Relaxed surfaces of TiP2 (I4/mcm)

Miller indices refer to the conventional cell with roughly a = 5.4 Å, c = 6.2 Å. A slab's termination, or an adsorbate's site, needn't be the most stable one. Unless it was free, the lattice is the bulk crystal's, which may come from another functional.

A (110) slab with H added as an adsorbate (1 H, 8 P and 4 Ti atoms), relaxed in RPBE with the first 7 atoms held:
13
Lattice="4.9533 0 0 -1.053 4.8401 0 0 0 22.4138" pbc="T T F"
P 4.827 0.102 6.131
P 3.327 1.31 7.07
Ti 0.933 1.221 8.133
Ti 2.905 3.669 8.133
P 0.426 3.648 8.829
P 4.283 0.54 9.957
P 2.621 1.88 9.957
P 0.399 3.599 11.097
Ti 1.058 1.186 11.78
Ti 2.856 3.614 11.796
P 3.508 1.206 12.733
H 2.407 3.522 13.842
P 2.036 2.091 14.072

A (110) slab with H added as an adsorbate (1 H, 8 P and 4 Ti atoms), relaxed in RPBE with the first 7 atoms held:
13
Lattice="4.9533 0 0 -1.053 4.8401 0 0 0 22.4138" pbc="T T F"
P 4.827 0.102 6.131
P 3.327 1.31 7.07
Ti 0.933 1.221 8.133
Ti 2.905 3.669 8.133
P 0.426 3.648 8.829
P 4.283 0.54 9.957
P 2.621 1.88 9.957
P 0.489 3.598 11.088
Ti 1.05 1.158 11.762
Ti 2.993 3.568 11.763
P 3.839 0.898 13.194
P 2.151 2.258 13.667
H 4.186 0.62 14.552

A (110) slab with OH added as an adsorbate (1 H, 1 O, 8 P and 4 Ti atoms), relaxed in RPBE with the first 7 atoms held:
14
Lattice="4.9533 0 0 -1.053 4.8401 0 0 0 22.4138" pbc="T T F"
P 4.827 0.102 6.131
P 3.327 1.31 7.07
Ti 0.933 1.221 8.133
Ti 2.905 3.669 8.133
P 0.426 3.648 8.829
P 4.283 0.54 9.957
P 2.621 1.88 9.957
P 0.521 3.572 11.001
Ti 0.923 1.149 11.835
Ti 2.974 3.694 11.834
P 3.231 1.388 12.769
O -0.628 4.498 13.182
P 1.772 2.564 13.761
H -0.96 4.764 14.056

A (110) slab with OH added as an adsorbate (1 H, 1 O, 8 P and 4 Ti atoms), relaxed in RPBE with the first 7 atoms held:
14
Lattice="4.9533 0 0 -1.053 4.8401 0 0 0 22.4138" pbc="T T F"
P 4.827 0.102 6.131
P 3.327 1.31 7.07
Ti 0.933 1.221 8.133
Ti 2.905 3.669 8.133
P 0.426 3.648 8.829
P 4.283 0.54 9.957
P 2.621 1.88 9.957
P 0.461 3.638 11.089
Ti 1.018 1.22 11.809
Ti 2.951 3.571 11.806
P 3.564 1.119 12.814
P 2.056 2.325 13.761
O 1.816 2.488 15.412
H 2.384 3.201 15.762

A (110) slab (8 P and 4 Ti atoms), relaxed in RPBE with the first 7 atoms held:
12
Lattice="4.9533 0 0 -1.053 4.8401 0 0 0 22.4138" pbc="T T F"
P 4.827 0.102 6.131
P 3.327 1.31 7.07
Ti 0.933 1.221 8.133
Ti 2.905 3.669 8.133
P 0.426 3.648 8.829
P 4.283 0.54 9.957
P 2.621 1.88 9.957
P 0.468 3.614 11.084
Ti 1.014 1.199 11.778
Ti 2.945 3.594 11.778
P 3.564 1.119 12.836
P 2.068 2.325 13.782
